Relaxed structures from a DFT study of these cases:
- the reaction NH2* + pyrrole → NC4H4* + NH3 on amorphous Si3N4 with 4.3 NH2 and 4.3 NH per nm²
- the reaction pyrrole → NC4H4* + H* (by N-H scission, opening one of the surface's Si-N bonds) on amorphous Si3N4 with 4.3 NH2 and 4.3 NH per nm²
- pyrrole adsorbed on amorphous Si3N4 with 4.3 NH2 and 4.3 NH per nm²

They can include metastable forms and reference structures, such as a clean host or a free molecule. Learned potentials proposed many of the starting structures, and made any amorphous part.

A slab (C4H33N47Si31), relaxed in r2SCAN+rVV10 with the first 39 atoms held:
115
Lattice="10.7284 0 0 0.5929 10.8538 0 0 0 27.5" pbc="T T F"
H 2.188 4.547 6
H 5.754 2.33 6.18
H 10.494 4.26 6.169
H 3.997 7.335 6.398
H 6.981 8.052 6.418
H 3.483 2.948 6.589
H 6.258 10.457 6.727
H 5.228 4.858 6.786
Si 1.007 4.578 6.898
H 1.956 8.568 7.009
H 10.335 1.802 7.178
N 3.734 6.919 7.282
Si 5.192 1.868 7.478
N 3.711 2.662 7.536
N 8.811 6.255 7.483
H 2.967 10.382 7.474
N 5.474 0.144 7.553
H 8.732 0.884 7.606
H 11.187 8.916 7.608
N 0.959 6.191 7.706
Si 7.428 7.49 7.714
N 8.138 0.096 7.828
Si 4.791 5.75 7.882
Si 2.231 7.385 7.867
N 10.335 8.554 8.019
N 1.193 3.546 8.276
Si 10.277 6.88 8.401
N 3.258 10.443 8.433
Si 10.619 2.415 8.501
N 6.178 6.616 8.522
Si 6.696 0.455 8.708
N 6.376 2.136 8.84
Si 2.89 3.427 8.774
Si 9.291 9.658 8.783
Si 8.696 4.95 8.914
N 7.897 8.588 8.904
N 9.094 3.269 8.985
N 3.942 4.813 9.137
N 2.371 7.853 9.543
Si 2.256 0.797 9.61
N 0.536 1.142 9.564
Si 3.474 9.262 9.638
Si 7.495 3.029 9.847
N 9.792 5.975 9.786
N 7.28 4.75 9.907
N 3.075 2.26 9.993
N 4.976 8.643 9.989
Si 6.625 8.932 10.009
Si 6.405 6.202 10.218
N 7.105 10.533 10.341
N 9.651 10.524 10.306
Si 3.923 5.076 10.826
N 3.397 10.564 10.81
Si 10.53 0.263 10.901
Si 2 7.069 11.114
N 6.937 7.64 11.147
N 4.994 6.275 11.224
N 2.307 5.336 11.294
Si 10.042 5.755 11.443
N 7.786 2.45 11.465
Si 8.435 10.308 11.492
Si 3.655 2.44 11.616
N 4.646 3.775 11.598
Si 4.782 7.946 11.626
N 0.958 9.668 11.608
N 10.509 4.112 11.79
N 0.409 7.039 11.761
N 3.079 8.014 12.14
N 4.725 1.244 12.225
N 10.481 1.348 12.282
Si 9.435 2.765 12.273
N 8.963 8.823 12.312
Si 4.332 10.703 12.273
Si 1.428 4.239 12.369
Si 10.637 8.555 12.41
Si 6.433 1.748 12.546
H 5.094 3.988 12.488
N 8.761 6.051 12.54
N 2.219 2.701 12.571
Si 7.891 7.499 12.566
N 5.221 9.283 12.691
Si 2.134 9.348 12.839
H 6.185 9.571 12.835
N 7.293 0.297 12.87
H 8.421 5.261 13.076
Si 1.282 1.401 13.251
N 2.909 10.817 13.323
N 6.211 2.858 13.816
H 8.073 10.787 13.791
N 9.053 3.242 13.9
N 0.847 8.794 13.871
N 1.302 4.828 14.006
N 6.975 7.429 14.004
H 7.001 3.403 14.129
H 0.908 5.76 14.08
H 6.211 8.04 14.24
H 9.827 3.751 14.315
H 8.755 2.513 14.538
H 2.179 4.816 14.515
H 5.591 2.606 14.575
H 0.95 8.123 14.618
H 7.379 6.984 14.813
N 1.027 1.774 14.916
H 0.779 2.734 15.121
H 5.003 10.178 15.162
H 0.447 1.133 15.442
H 2.954 1.329 15.543
C 4.721 0.163 15.763
N 3.895 1.236 15.931
C 5.884 0.406 16.464
H 7.321 10.591 16.537
C 4.503 2.162 16.732
H 4.001 3.078 16.999
C 5.746 1.676 17.079
H 6.465 2.176 17.709

A slab (C4H33N47Si31), relaxed in r2SCAN+rVV10 with the first 39 atoms held:
115
Lattice="10.7284 0 0 0.5929 10.8538 0 0 0 27.5" pbc="T T F"
H 2.188 4.547 6
H 5.754 2.33 6.18
H 10.494 4.26 6.169
H 3.997 7.335 6.398
H 6.981 8.052 6.418
H 3.483 2.948 6.589
H 6.258 10.457 6.727
H 5.228 4.858 6.786
Si 1.007 4.578 6.898
H 1.956 8.568 7.009
H 10.335 1.802 7.178
N 3.734 6.919 7.282
Si 5.192 1.868 7.478
N 3.711 2.662 7.536
N 8.811 6.255 7.483
H 2.967 10.382 7.474
N 5.474 0.144 7.553
H 8.732 0.884 7.606
H 11.187 8.916 7.608
N 0.959 6.191 7.706
Si 7.428 7.49 7.714
N 8.138 0.096 7.828
Si 4.791 5.75 7.882
Si 2.231 7.385 7.867
N 10.335 8.554 8.019
N 1.193 3.546 8.276
Si 10.277 6.88 8.401
N 3.258 10.443 8.433
Si 10.619 2.415 8.501
N 6.178 6.616 8.522
Si 6.696 0.455 8.708
N 6.376 2.136 8.84
Si 2.89 3.427 8.774
Si 9.291 9.658 8.783
Si 8.696 4.95 8.914
N 7.897 8.588 8.904
N 9.094 3.269 8.985
N 3.942 4.813 9.137
N 2.371 7.853 9.543
Si 2.264 0.795 9.617
N 0.543 1.14 9.561
Si 3.487 9.26 9.63
Si 7.495 3.03 9.838
N 9.799 5.965 9.786
N 7.275 4.742 9.894
N 3.077 2.264 10.001
N 4.98 8.624 9.997
Si 6.638 8.919 10.04
Si 6.423 6.202 10.218
N 7.103 10.532 10.342
N 9.648 10.53 10.308
Si 3.921 5.095 10.821
N 3.43 10.559 10.808
Si 10.528 0.269 10.894
Si 1.968 7.069 11.102
N 7.022 7.597 11.112
N 5.01 6.281 11.246
N 2.298 5.343 11.275
Si 10.031 5.746 11.445
N 7.785 2.457 11.457
Si 8.43 10.338 11.503
Si 3.658 2.447 11.624
N 4.639 3.792 11.6
Si 4.712 7.944 11.618
N 0.97 9.681 11.601
N 10.518 4.108 11.806
N 0.386 7.047 11.763
N 3.038 7.993 12.141
N 4.741 1.267 12.241
N 10.483 1.358 12.267
Si 9.425 2.771 12.27
N 8.974 8.862 12.345
Si 4.379 10.705 12.266
Si 1.447 4.251 12.366
Si 10.644 8.575 12.414
Si 6.451 1.769 12.546
H 5.086 4.04 12.474
N 8.729 6.03 12.517
N 2.228 2.705 12.589
Si 7.925 7.52 12.551
N 5.249 9.277 12.599
Si 2.146 9.37 12.832
N 7.385 0.382 12.892
Si 1.267 1.4 13.228
H 8.568 5.32 13.225
N 2.94 10.837 13.314
H 5.844 9.141 13.412
H 7.877 10.676 13.726
N 6.203 2.816 13.872
N 8.997 3.221 13.892
N 0.863 8.815 13.869
N 1.495 4.967 13.958
N 7.091 7.726 14.044
H 0.919 5.796 14.056
H 6.835 3.547 14.156
H 5.31 2.846 14.331
H 8.487 2.517 14.412
H 9.834 3.432 14.425
H 6.375 7.083 14.364
H 0.972 8.155 14.624
H 1.246 4.302 14.685
H 3.112 5.666 14.67
N 0.78 1.835 14.833
H 7.683 7.95 14.833
H 3.837 8.054 15.128
H 10.698 1.323 15.159
N 3.86 5.931 15.327
H 1.521 1.695 15.511
C 4.232 7.202 15.658
H 4.309 3.985 16.068
C 4.507 5.043 16.136
C 5.15 7.125 16.685
C 5.329 5.752 16.988
H 5.636 7.962 17.161
H 5.971 5.331 17.744

A slab (C4H33N47Si31), relaxed in r2SCAN+rVV10 with the first 39 atoms held:
115
Lattice="10.7284 0 0 0.5929 10.8538 0 0 0 27.5" pbc="T T F"
H 2.188 4.547 6
H 5.754 2.33 6.18
H 10.494 4.26 6.169
H 3.997 7.335 6.398
H 6.981 8.052 6.418
H 3.483 2.948 6.589
H 6.258 10.457 6.727
H 5.228 4.858 6.786
Si 1.007 4.578 6.898
H 1.956 8.568 7.009
H 10.335 1.802 7.178
N 3.734 6.919 7.282
Si 5.192 1.868 7.478
N 3.711 2.662 7.536
N 8.811 6.255 7.483
H 2.967 10.382 7.474
N 5.474 0.144 7.553
H 8.732 0.884 7.606
H 11.187 8.916 7.608
N 0.959 6.191 7.706
Si 7.428 7.49 7.714
N 8.138 0.096 7.828
Si 4.791 5.75 7.882
Si 2.231 7.385 7.867
N 10.335 8.554 8.019
N 1.193 3.546 8.276
Si 10.277 6.88 8.401
N 3.258 10.443 8.433
Si 10.619 2.415 8.501
N 6.178 6.616 8.522
Si 6.696 0.455 8.708
N 6.376 2.136 8.84
Si 2.89 3.427 8.774
Si 9.291 9.658 8.783
Si 8.696 4.95 8.914
N 7.897 8.588 8.904
N 9.094 3.269 8.985
N 3.942 4.813 9.137
N 2.371 7.853 9.543
Si 2.251 0.795 9.612
N 0.53 1.138 9.566
Si 3.473 9.263 9.637
Si 7.493 3.033 9.842
N 9.796 5.969 9.789
N 7.275 4.749 9.895
N 3.071 2.258 9.991
N 4.976 8.64 9.993
Si 6.627 8.927 10.01
Si 6.409 6.202 10.217
N 7.1 10.53 10.342
N 9.647 10.507 10.309
Si 3.918 5.084 10.827
N 3.392 10.561 10.812
Si 10.519 0.261 10.902
Si 1.992 7.071 11.111
N 6.967 7.63 11.133
N 5.002 6.278 11.236
N 2.297 5.343 11.274
Si 10.051 5.743 11.448
N 7.777 2.467 11.461
Si 8.428 10.303 11.496
Si 3.638 2.437 11.618
N 4.626 3.777 11.605
Si 4.763 7.95 11.626
N 0.952 9.677 11.63
N 10.525 4.109 11.815
N 0.404 7.043 11.762
N 3.071 8.018 12.14
N 4.719 1.245 12.221
N 10.449 1.347 12.276
Si 9.424 2.779 12.27
N 8.961 8.828 12.345
Si 4.327 10.702 12.279
Si 1.463 4.253 12.396
Si 10.638 8.552 12.423
Si 6.425 1.752 12.522
H 5.053 3.996 12.503
N 8.742 6.024 12.52
N 2.202 2.677 12.571
Si 7.907 7.487 12.557
N 5.223 9.279 12.696
H 6.187 9.58 12.821
N 7.26 0.29 12.857
Si 2.135 9.354 12.853
Si 1.242 1.393 13.237
H 8.527 5.265 13.158
N 2.911 10.828 13.331
H 7.6 0.045 13.777
N 6.192 2.847 13.812
N 9.011 3.223 13.904
N 0.857 8.774 13.885
N 1.586 4.946 13.961
H 1.251 5.885 14.111
N 7.065 7.494 14.072
H 6.165 7.955 14.137
H 6.975 3.381 14.162
H 9.847 3.549 14.381
H 8.633 2.471 14.475
H 5.541 2.581 14.536
H 7.013 6.594 14.53
H 0.978 8.078 14.607
N 0.756 1.81 14.84
H 1.408 4.345 14.753
H 10.617 1.382 15.138
H 7.951 8.93 15.227
H 1.465 1.606 15.534
H 10.196 10.032 15.564
N 8.083 9.81 15.729
C 9.271 10.46 15.922
H 6.037 10.214 16.168
C 7.056 10.557 16.237
C 8.403 0.792 16.576
C 6.999 0.852 16.774
H 9.13 1.517 16.912
H 6.448 1.637 17.267

A slab (C4H33N47Si31), relaxed in r2SCAN+rVV10 with the first 39 atoms held:
115
Lattice="10.7284 0 0 0.5929 10.8538 0 0 0 27.5" pbc="T T F"
H 2.188 4.547 6
H 5.754 2.33 6.18
H 10.494 4.26 6.169
H 3.997 7.335 6.398
H 6.981 8.052 6.418
H 3.483 2.948 6.589
H 6.258 10.457 6.727
H 5.228 4.858 6.786
Si 1.007 4.578 6.898
H 1.956 8.568 7.009
H 10.335 1.802 7.178
N 3.734 6.919 7.282
Si 5.192 1.868 7.478
N 3.711 2.662 7.536
N 8.811 6.255 7.483
H 2.967 10.382 7.474
N 5.474 0.144 7.553
H 8.732 0.884 7.606
H 11.187 8.916 7.608
N 0.959 6.191 7.706
Si 7.428 7.49 7.714
N 8.138 0.096 7.828
Si 4.791 5.75 7.882
Si 2.231 7.385 7.867
N 10.335 8.554 8.019
N 1.193 3.546 8.276
Si 10.277 6.88 8.401
N 3.258 10.443 8.433
Si 10.619 2.415 8.501
N 6.178 6.616 8.522
Si 6.696 0.455 8.708
N 6.376 2.136 8.84
Si 2.89 3.427 8.774
Si 9.291 9.658 8.783
Si 8.696 4.95 8.914
N 7.897 8.588 8.904
N 9.094 3.269 8.985
N 3.942 4.813 9.137
N 2.371 7.853 9.543
Si 2.258 0.794 9.616
N 0.536 1.133 9.558
Si 3.487 9.262 9.629
Si 7.498 3.029 9.833
N 9.805 5.957 9.786
N 7.273 4.74 9.89
N 3.07 2.261 9.999
N 4.98 8.627 10.004
Si 6.64 8.915 10.041
Si 6.425 6.2 10.216
N 7.099 10.53 10.344
N 9.642 10.513 10.318
Si 3.922 5.099 10.824
N 3.423 10.558 10.809
Si 10.522 0.264 10.894
Si 1.959 7.077 11.099
N 7.045 7.586 11.096
N 5.014 6.287 11.248
N 2.298 5.354 11.279
N 7.794 2.454 11.446
Si 10.036 5.745 11.449
Si 8.418 10.34 11.514
Si 3.652 2.449 11.623
N 4.623 3.795 11.599
Si 4.697 7.945 11.619
N 0.963 9.681 11.613
N 10.527 4.111 11.83
N 11.103 7.063 11.75
N 3.029 7.992 12.149
N 4.74 1.271 12.243
N 10.479 1.353 12.261
Si 9.428 2.767 12.27
Si 4.378 10.709 12.263
Si 1.458 4.26 12.375
Si 10.63 8.58 12.424
N 8.95 8.866 12.386
Si 6.452 1.788 12.536
H 5.097 3.994 12.479
N 8.724 6.018 12.511
Si 7.916 7.504 12.547
N 2.219 2.699 12.586
N 5.263 9.279 12.588
Si 2.141 9.371 12.842
N 7.378 0.396 12.898
Si 1.26 1.401 13.226
H 8.604 5.326 13.243
N 2.941 10.837 13.32
H 5.732 9.108 13.471
H 7.845 10.682 13.723
N 6.219 2.941 13.767
N 9.009 3.198 13.902
N 1.587 5.017 13.942
H 1.538 6.029 13.911
N 0.854 8.816 13.876
N 7.026 7.609 14.037
H 6.98 3.529 14.07
H 6.451 6.809 14.275
H 8.504 2.469 14.395
H 9.87 3.331 14.426
H 5.543 2.761 14.498
H 0.941 8.172 14.649
H 0.956 4.676 14.658
N 0.733 1.848 14.812
H 7.597 7.839 14.84
H 3.008 4.004 14.883
H 10.7 1.276 15.154
H 3.504 1.538 15.356
H 1.457 1.865 15.521
N 3.631 3.66 15.62
C 3.913 2.356 15.929
C 4.332 4.486 16.448
H 4.228 5.557 16.37
C 4.81 2.355 16.978
C 5.077 3.706 17.307
H 5.225 1.479 17.449
H 5.727 4.066 18.087

A slab (C4H33N47Si31), relaxed in r2SCAN+rVV10 with the first 39 atoms held:
115
Lattice="10.7284 0 0 0.5929 10.8538 0 0 0 27.5" pbc="T T F"
H 2.188 4.547 6
H 5.754 2.33 6.18
H 10.494 4.26 6.169
H 3.997 7.335 6.398
H 6.981 8.052 6.418
H 3.483 2.948 6.589
H 6.258 10.457 6.727
H 5.228 4.858 6.786
Si 1.007 4.578 6.898
H 1.956 8.568 7.009
H 10.335 1.802 7.178
N 3.734 6.919 7.282
Si 5.192 1.868 7.478
N 3.711 2.662 7.536
N 8.811 6.255 7.483
H 2.967 10.382 7.474
N 5.474 0.144 7.553
H 8.732 0.884 7.606
H 11.187 8.916 7.608
N 0.959 6.191 7.706
Si 7.428 7.49 7.714
N 8.138 0.096 7.828
Si 4.791 5.75 7.882
Si 2.231 7.385 7.867
N 10.335 8.554 8.019
N 1.193 3.546 8.276
Si 10.277 6.88 8.401
N 3.258 10.443 8.433
Si 10.619 2.415 8.501
N 6.178 6.616 8.522
Si 6.696 0.455 8.708
N 6.376 2.136 8.84
Si 2.89 3.427 8.774
Si 9.291 9.658 8.783
Si 8.696 4.95 8.914
N 7.897 8.588 8.904
N 9.094 3.269 8.985
N 3.942 4.813 9.137
N 2.371 7.853 9.543
Si 2.263 0.796 9.615
N 0.542 1.141 9.561
Si 3.484 9.259 9.628
Si 7.496 3.029 9.84
N 9.8 5.962 9.788
N 7.274 4.741 9.892
N 3.078 2.262 10
N 4.979 8.626 9.989
Si 6.637 8.919 10.038
Si 6.424 6.2 10.217
N 7.1 10.532 10.342
N 9.642 10.534 10.309
Si 3.916 5.095 10.821
N 3.423 10.559 10.81
Si 10.522 0.274 10.892
Si 1.966 7.063 11.097
N 7.019 7.597 11.112
N 5.01 6.279 11.243
N 2.291 5.34 11.265
N 7.788 2.461 11.462
Si 10.034 5.744 11.451
Si 8.425 10.34 11.505
Si 3.653 2.448 11.626
N 4.632 3.792 11.602
Si 4.715 7.941 11.608
N 0.965 9.683 11.588
N 10.528 4.114 11.831
N 0.386 7.051 11.761
N 3.04 7.994 12.127
N 4.743 1.269 12.241
N 10.482 1.354 12.271
Si 9.433 2.776 12.28
N 8.969 8.864 12.349
Si 4.388 10.703 12.253
Si 1.464 4.261 12.398
Si 10.64 8.577 12.41
Si 6.452 1.774 12.548
H 5.072 4.041 12.481
N 8.722 6.029 12.512
N 2.225 2.693 12.59
Si 7.92 7.519 12.554
N 5.257 9.277 12.584
Si 2.146 9.368 12.804
N 7.382 0.384 12.895
Si 1.267 1.395 13.231
H 8.586 5.338 13.242
N 2.954 10.82 13.323
H 5.843 9.132 13.402
H 7.863 10.673 13.724
N 6.201 2.825 13.87
N 9.004 3.21 13.907
N 0.87 8.824 13.858
N 1.599 4.979 13.959
N 7.078 7.722 14.043
H 1.179 5.889 14.09
H 6.869 3.514 14.175
H 8.534 2.477 14.428
H 5.326 2.828 14.366
H 9.844 3.447 14.426
H 6.35 7.093 14.363
H 3.34 7.111 14.644
H 0.974 8.17 14.62
H 1.402 4.377 14.748
N 0.783 1.808 14.84
H 7.635 8.005 14.837
H 3.74 9.566 15.08
H 10.718 1.274 15.174
C 3.959 7.486 15.444
H 1.53 1.709 15.517
N 4.14 8.827 15.648
C 4.716 6.816 16.382
H 4.771 5.744 16.489
C 5.005 9.026 16.687
H 5.275 10.022 17
C 5.381 7.791 17.169
H 6.046 7.614 17.999

A slab (C4H33N47Si31), relaxed in r2SCAN+rVV10 with the first 39 atoms held:
115
Lattice="10.7284 0 0 0.5929 10.8538 0 0 0 27.5" pbc="T T F"
H 2.188 4.547 6
H 5.754 2.33 6.18
H 10.494 4.26 6.169
H 3.997 7.335 6.398
H 6.981 8.052 6.418
H 3.483 2.948 6.589
H 6.258 10.457 6.727
H 5.228 4.858 6.786
Si 1.007 4.578 6.898
H 1.956 8.568 7.009
H 10.335 1.802 7.178
N 3.734 6.919 7.282
Si 5.192 1.868 7.478
N 3.711 2.662 7.536
N 8.811 6.255 7.483
H 2.967 10.382 7.474
N 5.474 0.144 7.553
H 8.732 0.884 7.606
H 11.187 8.916 7.608
N 0.959 6.191 7.706
Si 7.428 7.49 7.714
N 8.138 0.096 7.828
Si 4.791 5.75 7.882
Si 2.231 7.385 7.867
N 10.335 8.554 8.019
N 1.193 3.546 8.276
Si 10.277 6.88 8.401
N 3.258 10.443 8.433
Si 10.619 2.415 8.501
N 6.178 6.616 8.522
Si 6.696 0.455 8.708
N 6.376 2.136 8.84
Si 2.89 3.427 8.774
Si 9.291 9.658 8.783
Si 8.696 4.95 8.914
N 7.897 8.588 8.904
N 9.094 3.269 8.985
N 3.942 4.813 9.137
N 2.371 7.853 9.543
Si 2.262 0.794 9.616
N 0.54 1.138 9.561
Si 3.486 9.261 9.628
Si 7.499 3.027 9.841
N 9.798 5.967 9.784
N 7.277 4.741 9.897
N 3.076 2.261 9.997
N 4.98 8.623 9.993
Si 6.638 8.919 10.038
Si 6.424 6.199 10.215
N 7.102 10.531 10.344
N 9.644 10.526 10.317
Si 3.925 5.09 10.825
N 3.428 10.558 10.808
Si 10.529 0.267 10.899
Si 1.965 7.063 11.102
N 7.03 7.592 11.102
N 5.012 6.282 11.246
N 2.3 5.339 11.285
Si 10.029 5.747 11.441
N 7.8 2.454 11.459
Si 8.423 10.345 11.513
Si 3.664 2.448 11.617
N 4.644 3.79 11.594
Si 4.705 7.942 11.611
N 0.964 9.674 11.6
N 10.513 4.113 11.8
N 11.109 7.048 11.761
N 3.036 7.987 12.14
N 4.744 1.267 12.237
N 10.502 1.353 12.277
Si 9.444 2.759 12.277
Si 4.383 10.706 12.263
Si 1.433 4.241 12.369
Si 10.636 8.574 12.418
N 8.96 8.864 12.369
H 5.108 3.989 12.48
N 8.732 6.032 12.521
Si 7.919 7.515 12.544
Si 6.453 1.78 12.551
N 2.231 2.709 12.577
N 5.254 9.273 12.587
Si 2.143 9.36 12.826
N 7.383 0.39 12.904
Si 1.301 1.399 13.244
H 8.524 5.307 13.196
N 2.939 10.818 13.31
H 5.827 9.131 13.411
H 7.841 10.69 13.739
N 6.208 2.929 13.796
N 9.066 3.217 13.913
N 0.86 8.812 13.87
N 1.314 4.84 14.005
N 7.039 7.655 14.035
H 7.036 3.404 14.134
H 0.933 5.777 14.073
H 9.847 3.714 14.33
H 6.409 6.899 14.276
H 8.79 2.461 14.529
H 2.192 4.819 14.513
H 5.602 2.651 14.56
H 0.97 8.139 14.615
H 7.619 7.858 14.839
N 1.041 1.763 14.914
H 0.803 2.726 15.118
H 4.895 10.076 15.254
H 0.434 1.133 15.421
H 2.925 1.294 15.559
C 4.662 0.085 15.789
N 3.87 1.185 15.937
C 5.854 0.324 16.442
H 7.276 10.491 16.52
C 4.527 2.125 16.678
H 4.059 3.065 16.922
C 5.769 1.622 17.007
H 6.521 2.127 17.591

A slab (H28N46Si31), relaxed in r2SCAN+rVV10 with the first 39 atoms held:
105
Lattice="10.7284 0 0 0.5929 10.8538 0 0 0 27.5" pbc="T T F"
H 2.188 4.547 6
H 5.754 2.33 6.18
H 10.494 4.26 6.169
H 3.997 7.335 6.398
H 6.981 8.052 6.418
H 3.483 2.948 6.589
H 6.258 10.457 6.727
H 5.228 4.858 6.786
Si 1.007 4.578 6.898
H 1.956 8.568 7.009
H 10.335 1.802 7.178
N 3.734 6.919 7.282
Si 5.192 1.868 7.478
N 3.711 2.662 7.536
N 8.811 6.255 7.483
H 2.967 10.382 7.474
N 5.474 0.144 7.553
H 8.732 0.884 7.606
H 11.187 8.916 7.608
N 0.959 6.191 7.706
Si 7.428 7.49 7.714
N 8.138 0.096 7.828
Si 4.791 5.75 7.882
Si 2.231 7.385 7.867
N 10.335 8.554 8.019
N 1.193 3.546 8.276
Si 10.277 6.88 8.401
N 3.258 10.443 8.433
Si 10.619 2.415 8.501
N 6.178 6.616 8.522
Si 6.696 0.455 8.708
N 6.376 2.136 8.84
Si 2.89 3.427 8.774
Si 9.291 9.658 8.783
Si 8.696 4.95 8.914
N 7.897 8.588 8.904
N 9.094 3.269 8.985
N 3.942 4.813 9.137
N 2.371 7.853 9.543
Si 2.256 0.797 9.613
N 0.537 1.143 9.565
Si 3.473 9.263 9.639
Si 7.495 3.03 9.846
N 9.789 5.979 9.785
N 7.28 4.749 9.906
N 3.077 2.261 9.995
N 4.974 8.64 9.988
Si 6.623 8.931 10.008
Si 6.405 6.202 10.217
N 7.104 10.532 10.341
N 9.654 10.521 10.304
Si 3.922 5.075 10.826
N 3.399 10.565 10.812
Si 10.531 0.265 10.905
Si 2.002 7.067 11.113
N 6.937 7.64 11.146
N 4.995 6.273 11.226
N 2.307 5.333 11.294
Si 10.042 5.753 11.439
N 7.782 2.452 11.467
Si 8.437 10.294 11.485
Si 3.646 2.438 11.623
N 4.644 3.772 11.604
Si 4.783 7.947 11.629
N 0.958 9.669 11.614
N 10.508 4.11 11.77
N 0.412 7.034 11.761
N 3.079 8.012 12.141
N 4.72 1.246 12.238
N 10.477 1.351 12.281
Si 9.44 2.767 12.265
N 8.968 8.816 12.309
Si 4.326 10.699 12.284
Si 1.423 4.234 12.366
Si 10.641 8.549 12.41
Si 6.435 1.735 12.534
H 5.091 4.009 12.484
N 8.76 6.047 12.536
N 2.207 2.696 12.57
Si 7.892 7.496 12.563
N 5.224 9.283 12.692
Si 2.134 9.346 12.845
H 6.188 9.576 12.828
N 7.273 0.271 12.86
H 8.415 5.257 13.068
Si 1.28 1.395 13.279
N 2.907 10.812 13.33
H 8.186 10.84 13.772
N 6.234 2.794 13.852
N 9.062 3.252 13.895
N 0.848 8.781 13.874
N 1.278 4.822 13.998
N 6.973 7.421 14
H 0.977 5.787 14.076
H 6.991 3.37 14.188
H 6.221 8.049 14.234
H 9.832 3.797 14.276
H 8.845 2.502 14.54
H 5.471 2.663 14.496
H 2.102 4.687 14.569
H 0.955 8.099 14.61
H 7.4 7.011 14.815
N 0.988 1.715 14.928
H 0.541 2.561 15.239
H 0.799 0.931 15.531

A slab (H28N46Si31), relaxed in r2SCAN+rVV10 with the first 39 atoms held:
105
Lattice="10.7284 0 0 0.5929 10.8538 0 0 0 27.5" pbc="T T F"
H 2.188 4.547 6
H 5.754 2.33 6.18
H 10.494 4.26 6.169
H 3.997 7.335 6.398
H 6.981 8.052 6.418
H 3.483 2.948 6.589
H 6.258 10.457 6.727
H 5.228 4.858 6.786
Si 1.007 4.578 6.898
H 1.956 8.568 7.009
H 10.335 1.802 7.178
N 3.734 6.919 7.282
Si 5.192 1.868 7.478
N 3.711 2.662 7.536
N 8.811 6.255 7.483
H 2.967 10.382 7.474
N 5.474 0.144 7.553
H 8.732 0.884 7.606
H 11.187 8.916 7.608
N 0.959 6.191 7.706
Si 7.428 7.49 7.714
N 8.138 0.096 7.828
Si 4.791 5.75 7.882
Si 2.231 7.385 7.867
N 10.335 8.554 8.019
N 1.193 3.546 8.276
Si 10.277 6.88 8.401
N 3.258 10.443 8.433
Si 10.619 2.415 8.501
N 6.178 6.616 8.522
Si 6.696 0.455 8.708
N 6.376 2.136 8.84
Si 2.89 3.427 8.774
Si 9.291 9.658 8.783
Si 8.696 4.95 8.914
N 7.897 8.588 8.904
N 9.094 3.269 8.985
N 3.942 4.813 9.137
N 2.371 7.853 9.543
Si 2.26 0.795 9.617
N 0.538 1.137 9.561
Si 3.486 9.261 9.628
Si 7.497 3.029 9.837
N 9.802 5.958 9.785
N 7.272 4.739 9.888
N 3.074 2.261 9.999
N 4.979 8.625 10.001
Si 6.639 8.916 10.04
Si 6.426 6.198 10.216
N 7.1 10.53 10.344
N 9.644 10.52 10.316
Si 3.918 5.098 10.823
N 3.427 10.558 10.807
Si 10.523 0.269 10.898
Si 1.959 7.071 11.098
N 7.04 7.588 11.096
N 5.014 6.283 11.249
N 2.294 5.349 11.274
Si 10.039 5.743 11.447
N 7.789 2.46 11.458
Si 8.423 10.34 11.511
Si 3.648 2.448 11.625
N 4.626 3.792 11.599
Si 4.699 7.943 11.615
N 0.965 9.686 11.614
N 11.104 7.062 11.742
N 10.531 4.111 11.821
N 3.032 7.986 12.149
N 4.739 1.269 12.244
N 10.477 1.356 12.27
Si 9.437 2.778 12.275
Si 4.377 10.704 12.262
Si 1.459 4.264 12.397
Si 10.635 8.576 12.419
N 8.956 8.867 12.375
Si 6.45 1.778 12.538
H 5.093 4.014 12.473
N 8.716 6.015 12.498
Si 7.923 7.507 12.539
N 2.218 2.694 12.587
N 5.264 9.275 12.586
Si 2.14 9.364 12.843
N 7.384 0.393 12.9
Si 1.265 1.392 13.229
H 8.626 5.349 13.258
N 2.945 10.827 13.317
H 5.749 9.11 13.461
H 7.837 10.667 13.715
N 6.199 2.886 13.819
N 9.023 3.212 13.91
N 0.857 8.798 13.875
N 1.475 5.012 13.952
H 1.889 5.929 14.028
N 7.05 7.634 14.04
H 6.958 3.445 14.179
H 6.465 6.846 14.289
H 8.639 2.443 14.449
H 9.857 3.528 14.398
H 5.428 2.753 14.452
H 0.954 8.088 14.587
H 1.694 4.433 14.748
N 0.784 1.799 14.84
H 7.647 7.848 14.829
H 10.694 1.292 15.154
H 1.522 1.627 15.513
